Relaxed structures: Si0.46875Ge0.53125/Si0.0625Ge0.9375 on Si0.28125Ge0.71875(001)

Each layer is strained to the substrate's lattice, and an alloy is one quasirandom cell.

Bulk Si0.0625Ge0.9375, strained in its (001) plane (Si0.0625Ge0.9375), relaxed in r2SCAN+rVV10:
{"group": "C2", "cell": {"a": 11.178, "b": 11.178, "c": 11.341, "beta": 90.0}, "sites": [["Ge", "2a", 0, 0.0034, 0], ["Ge", "2a", 0, 0.5, 0], ["Ge", "2b", 0, 0, 0.5], ["Ge", "2b", 0, 0.4994, 0.5], ["Ge", "4c", 0.0003, 0.7503, 0.7504], ["Ge", "4c", 0.0017, 0.2483, 0.752], ["Ge", "4c", 0.1244, 0.125, 0.3745], ["Ge", "4c", 0.1249, 0.3744, 0.6256], ["Ge", "4c", 0.1249, 0.8756, 0.1246], ["Ge", "4c", 0.125, 0.3744, 0.1244], ["Ge", "4c", 0.1251, 0.8756, 0.6255], ["Ge", "4c", 0.1256, 0.6251, 0.8755], ["Ge", "4c", 0.1256, 0.6249, 0.3745], ["Ge", "4c", 0.248, 0.0014, 0.7526], ["Ge", "4c", 0.2483, 0.2484, 0.998], ["Ge", "4c", 0.2497, 0.2503, 0.4995], ["Ge", "4c", 0.25, 0, 0.2501], ["Si", "4c", 0.1245, 0.125, 0.8756]]}

A superlattice of the two layers (73 Ge and 23 Si atoms), relaxed in r2SCAN:
96
Lattice="7.904 0 0 0 7.904 0 0 0 33.526" pbc="T T T"
Ge 3.982 0.004 0.699
Ge 7.874 0.002 0.715
Ge 0.026 3.952 0.705
Ge 3.923 3.95 0.689
Si 5.921 0.023 2.107
Ge 5.92 3.929 2.104
Si 1.982 3.954 2.084
Ge 1.983 7.902 2.094
Si 5.902 1.948 3.469
Ge 2.002 2.008 3.472
Ge 2.003 5.895 3.485
Ge 5.901 5.959 3.482
Si 3.978 1.976 4.838
Ge 7.876 1.976 4.848
Si 3.953 5.927 4.877
Ge 7.903 5.927 4.89
Si 0.024 0.013 6.232
Si 3.928 0.012 6.173
Si 3.986 3.939 6.174
Si 7.872 3.938 6.233
Si 1.992 0.031 7.542
Ge 5.912 0.027 7.548
Ge 1.992 3.921 7.542
Si 5.913 3.925 7.548
Si 2.006 1.948 8.917
Si 5.898 2.005 8.916
Ge 5.897 5.897 8.919
Ge 2.006 5.959 8.92
Ge -0.001 1.977 10.258
Si 3.953 1.977 10.256
Si 3.957 5.928 10.307
Ge 7.898 5.928 10.314
Ge 3.989 0.014 11.647
Ge 7.867 0.017 11.711
Ge 0.026 3.937 11.714
Ge 3.924 3.94 11.651
Ge 1.995 0.006 13.057
Si 5.908 0.032 13.089
Si 1.995 3.945 13.067
Ge 5.908 3.92 13.091
Ge 2.013 5.902 14.445
Si 5.893 1.946 14.465
Ge 2.011 2 14.455
Ge 5.891 5.96 14.455
Si 3.973 1.969 15.837
Ge 7.881 1.969 15.822
Ge 0.004 5.933 15.838
Si 3.948 5.932 15.852
Ge 3.923 0.004 17.226
Ge 3.962 3.947 17.202
Ge 7.895 3.947 17.242
Ge 0.029 0.003 17.267
Si 1.985 0.005 18.646
Ge 1.986 3.946 18.638
Ge 5.919 7.903 18.647
Ge 5.919 3.952 18.656
Ge 1.98 1.949 20.041
Ge 1.98 5.954 20.034
Ge 5.925 1.973 20.067
Ge 5.924 5.93 20.069
Ge 0.006 1.972 21.472
Ge 3.947 1.971 21.477
Ge 0.007 5.932 21.477
Ge 3.945 5.932 21.477
Ge 0.002 0.006 22.903
Ge 3.951 0 22.899
Ge 0.005 3.946 22.897
Ge 3.947 3.951 22.893
Ge 1.98 0.006 24.321
Ge 5.924 0.006 24.32
Ge 1.98 3.946 24.321
Ge 5.924 3.947 24.32
Ge 1.977 5.929 25.729
Ge 5.928 5.932 25.735
Ge 2.004 1.975 25.755
Ge 5.9 1.972 25.76
Ge 0.005 1.971 27.152
Si 3.948 1.972 27.153
Ge 0.004 5.933 27.151
Ge 3.948 5.933 27.152
Ge 3.95 3.924 28.538
Ge 0.026 0 28.584
Ge 3.925 0.028 28.561
Ge 0.002 3.952 28.56
Si 1.98 0.003 29.966
Ge 5.924 0.005 29.973
Ge 1.98 3.949 29.975
Ge 5.924 3.948 29.964
Ge 1.972 1.942 31.366
Ge 5.932 1.981 31.39
Ge 5.926 5.923 31.382
Ge 1.978 5.962 31.366
Ge 0.006 1.972 32.807
Ge 3.946 1.972 32.793
Ge 0 5.934 32.804
Ge 3.952 5.934 32.799
